Relaxed structures: Pnma Sb2S3(100) on P21/c LaTaO4(001)

2 cells of Sb2S3(100) on 2 of LaTaO4(001), with [010] along [100]; the film is strained by −0.8% and −0.9% in the plane and +1.0% along its normal. The learned potential PET-MAD placed the film on the substrate, for up to three pairs of terminations. DFT then relaxed up to 6 Å on each side of the interface, with the rest of the substrate held and the rest of the film rigid, and the same atoms of each slab alone.

The interface (20 La, 80 O, 48 S, 32 Sb and 20 Ta atoms), relaxed in r2SCAN+rVV10:
200
Lattice="0 7.6174 0 -11.1223 0 0 0 0 56" pbc="T T F"
O -6.449 6.213 6.99
O -0.887 6.213 6.99
La -9.896 5.047 7.368
La -4.335 5.047 7.368
O -8.465 2.759 7.55
O -2.904 2.759 7.55
O -10.964 3.07 7.849
O -5.403 3.07 7.849
O -8.87 7.516 7.927
O -3.309 7.516 7.927
Ta -9.726 1.602 8.283
Ta -4.165 1.602 8.283
Ta -7.003 6.748 8.666
Ta -1.442 6.748 8.666
O -5.987 0.768 8.791
O -0.425 0.768 8.791
O -8.31 5.225 9.056
O -2.748 5.225 9.056
O -5.607 5.518 9.311
O -0.045 5.518 9.311
La -7.034 3.267 9.541
La -1.473 3.267 9.541
O -9.133 1.871 10.021
O -3.572 1.871 10.021
O -7.384 7.113 10.806
O -1.823 7.113 10.806
La -9.579 5.932 11.107
La -4.018 5.932 11.107
O -11.07 3.439 11.395
O -5.509 3.439 11.395
O -8.445 3.899 11.659
O -2.884 3.899 11.659
O -10.614 0.638 11.989
O -5.053 0.638 11.989
Ta -9.642 2.319 11.974
Ta -4.081 2.319 11.974
O -7.871 1.579 12.598
O -2.31 1.579 12.598
Ta -6.863 7.521 12.668
Ta -1.301 7.521 12.668
O -5.653 5.933 12.912
O -0.092 5.933 12.912
O -8.286 6.33 13.151
O -2.725 6.33 13.151
La -6.833 3.959 13.463
La -1.271 3.959 13.463
O -10.201 2.684 13.8
O -4.64 2.684 13.8
O -6.482 0.298 14.593
O -0.921 0.298 14.593
La -9.851 6.64 14.931
La -4.29 6.64 14.931
O -8.397 4.269 15.243
O -2.836 4.269 15.243
O -11.03 4.666 15.482
O -5.469 4.666 15.482
Ta -9.821 3.078 15.726
Ta -4.26 3.078 15.726
O -8.813 1.403 15.796
O -3.252 1.403 15.796
O -6.032 2.352 16.42
O -0.471 2.352 16.42
Ta -7.04 0.676 16.49
Ta -1.479 0.676 16.49
O -8.25 6.706 16.734
O -2.689 6.706 16.734
O -5.617 7.103 16.973
O -0.056 7.103 16.973
La -7.07 4.732 17.285
La -1.509 4.732 17.285
O -9.263 3.456 17.622
O -3.702 3.456 17.622
O -7.421 1.071 18.416
O -1.86 1.071 18.416
La -9.613 7.413 18.753
La -4.052 7.413 18.753
O -11.067 5.042 19.065
O -5.506 5.042 19.065
O -8.434 5.439 19.304
O -2.873 5.439 19.304
Ta -9.643 3.851 19.548
Ta -4.082 3.851 19.548
O -10.651 2.175 19.618
O -5.09 2.175 19.618
Ta -1.299 1.433 20.248
O -7.856 3.122 20.239
O -2.264 3.119 20.228
Ta -6.866 1.432 20.27
O -5.665 7.483 20.563
O -0.104 7.473 20.551
O -8.294 0.301 20.825
O -2.726 0.304 20.821
La -6.776 5.448 21.122
La -1.3 5.491 21.107
O -10.23 4.225 21.436
O -4.591 4.245 21.411
O -0.791 1.849 22.223
O -6.413 1.89 22.228
La -9.811 0.46 22.695
La -4.263 0.527 22.68
O -8.418 5.799 22.878
O -2.839 5.881 22.897
O -0.001 6.135 23.144
O -5.485 6.168 23.132
O -8.809 2.954 23.417
O -3.165 2.982 23.391
Ta -9.82 4.586 23.387
Ta -4.209 4.611 23.532
Ta -1.382 2.141 23.958
Ta -6.971 2.154 24.008
O -6.044 3.877 24.201
O -8.161 0.628 24.326
O -0.496 3.834 24.308
O -2.629 0.695 24.411
O -5.662 1.003 24.643
O -0.113 0.978 24.717
La -7.001 6.333 24.901
La -1.589 6.319 24.888
O -3.62 5.114 25.212
O -9.299 5.16 25.172
S -8.2 2.896 26.813
Sb -9.863 4.794 27.15
S -8.503 6.87 27.369
Sb -10.265 1.071 27.68
S -5.659 5.032 27.821
S -5.627 1 27.883
S -0.843 6.876 28.65
Sb -6.795 2.999 28.936
S -1.006 2.967 28.864
Sb -6.544 6.822 29.354
Sb -2.886 1.18 29.679
Sb -3.06 4.912 29.694
S -9.282 4.793 29.78
S -9.233 1.209 29.901
S -4.341 3.039 30.743
S -4.377 6.768 30.84
Sb -10.771 3.086 30.966
Sb -10.979 6.797 30.983
S -1.571 1.016 31.741
S -1.576 4.987 31.683
S -7.187 3.002 32.738
S -7.187 6.81 32.738
Sb -5.442 1.12 33.405
Sb -5.442 4.928 33.405
S -9.952 1.091 33.661
S -9.952 4.9 33.661
S -3.685 2.999 34.55
S -3.685 6.808 34.55
Sb -8.69 2.998 34.779
Sb -8.69 6.807 34.779
Sb -1.415 1.108 35.427
Sb -1.415 4.917 35.427
S -6.442 1.101 35.666
S -6.442 4.909 35.666
S -0.167 3.013 36.558
S -0.167 6.822 36.558
Sb -4.677 2.981 36.818
Sb -4.677 6.79 36.818
S -2.926 1.097 37.465
S -2.926 4.906 37.465
S -8.488 3.008 38.522
S -8.488 6.817 38.522
Sb -10.231 1.083 39.184
Sb -10.231 4.891 39.184
S -5.716 1.103 39.449
S -5.716 4.911 39.449
S -0.873 3.006 40.328
S -0.873 6.815 40.328
Sb -6.981 3.01 40.561
Sb -6.981 6.819 40.561
Sb -3.131 1.095 41.218
Sb -3.131 4.903 41.218
S -9.238 1.089 41.45
S -9.238 4.898 41.45
S -4.387 2.995 42.34
S -4.387 6.803 42.34
Sb -11.005 3.014 42.592
Sb -11.005 6.823 42.592
S -1.626 1.094 43.26
S -1.626 4.903 43.26
S -7.237 2.99 44.252
S -7.237 6.798 44.252
Sb -5.461 1.087 44.94
Sb -5.461 4.896 44.94
S -10.012 1.089 45.272
S -10.012 4.897 45.272
S -3.746 2.986 46.062
S -3.746 6.794 46.062
Sb -8.648 2.995 46.318
Sb -8.648 6.803 46.318
Sb -1.247 1.084 47.076
Sb -1.247 4.893 47.076
S -6.512 1.085 47.167
S -6.512 4.893 47.167
Sb -4.639 2.995 48.337
S -0.127 2.985 48.275
Sb -4.639 6.804 48.337
S -0.127 6.793 48.275
S -2.99 1.088 49.03
S -2.99 4.897 49.03

The strained slab of Pnma Sb2S3(100) alone (48 S and 32 Sb atoms), relaxed in r2SCAN+rVV10:
80
Lattice="0 7.6174 0 -11.1223 0 0 0 0 35.84" pbc="T T F"
S -8.513 2.994 6.873
S -8.513 6.803 6.873
Sb -10.174 1.092 7.581
Sb -10.174 4.9 7.581
S -5.65 1.091 7.651
S -5.65 4.899 7.651
Sb -6.807 2.995 8.825
S -0.897 2.994 8.752
Sb -6.807 6.804 8.824
S -0.897 6.802 8.752
Sb -3.091 1.092 9.609
Sb -3.091 4.9 9.609
S -9.265 1.09 9.842
S -9.265 4.899 9.842
S -4.43 2.994 10.662
S -4.43 6.803 10.662
Sb -10.991 2.994 10.986
Sb -10.991 6.803 10.986
S -1.653 1.09 11.66
S -1.653 4.899 11.66
S -7.169 3.004 12.66
S -7.169 6.813 12.66
Sb -5.425 1.122 13.327
Sb -5.425 4.931 13.327
S -9.935 1.094 13.583
S -9.935 4.903 13.583
S -3.667 3.002 14.472
S -3.667 6.811 14.472
Sb -8.673 3.001 14.7
Sb -8.673 6.809 14.7
Sb -1.397 1.111 15.349
Sb -1.397 4.919 15.349
S -6.425 1.103 15.588
S -6.425 4.912 15.588
S -0.149 3.015 16.48
S -0.149 6.824 16.48
Sb -4.659 2.983 16.739
Sb -4.659 6.792 16.739
S -2.909 1.1 17.387
S -2.909 4.909 17.387
S -8.471 3.01 18.444
S -8.471 6.819 18.444
Sb -10.213 1.085 19.106
Sb -10.213 4.894 19.106
S -5.698 1.105 19.371
S -5.698 4.914 19.371
S -0.855 3.009 20.25
S -0.855 6.817 20.25
Sb -6.963 3.013 20.483
Sb -6.963 6.821 20.483
Sb -3.114 1.097 21.14
Sb -3.114 4.906 21.14
S -9.22 1.092 21.371
S -9.22 4.9 21.371
S -4.37 2.997 22.261
S -4.37 6.806 22.261
Sb -10.988 3.017 22.513
Sb -10.988 6.825 22.513
S -1.608 1.097 23.182
S -1.608 4.906 23.182
S -7.22 2.992 24.174
S -7.22 6.801 24.174
Sb -5.443 1.09 24.861
Sb -5.443 4.898 24.861
S -9.994 1.091 25.194
S -9.994 4.9 25.194
S -3.728 2.988 25.984
S -3.728 6.797 25.984
Sb -8.631 2.997 26.24
Sb -8.631 6.806 26.24
Sb -1.23 1.087 26.998
Sb -1.23 4.895 26.998
S -6.495 1.087 27.089
S -6.495 4.896 27.089
S -0.109 2.987 28.197
S -0.109 6.796 28.197
Sb -4.622 2.998 28.259
Sb -4.622 6.806 28.259
S -2.972 1.091 28.952
S -2.972 4.9 28.952
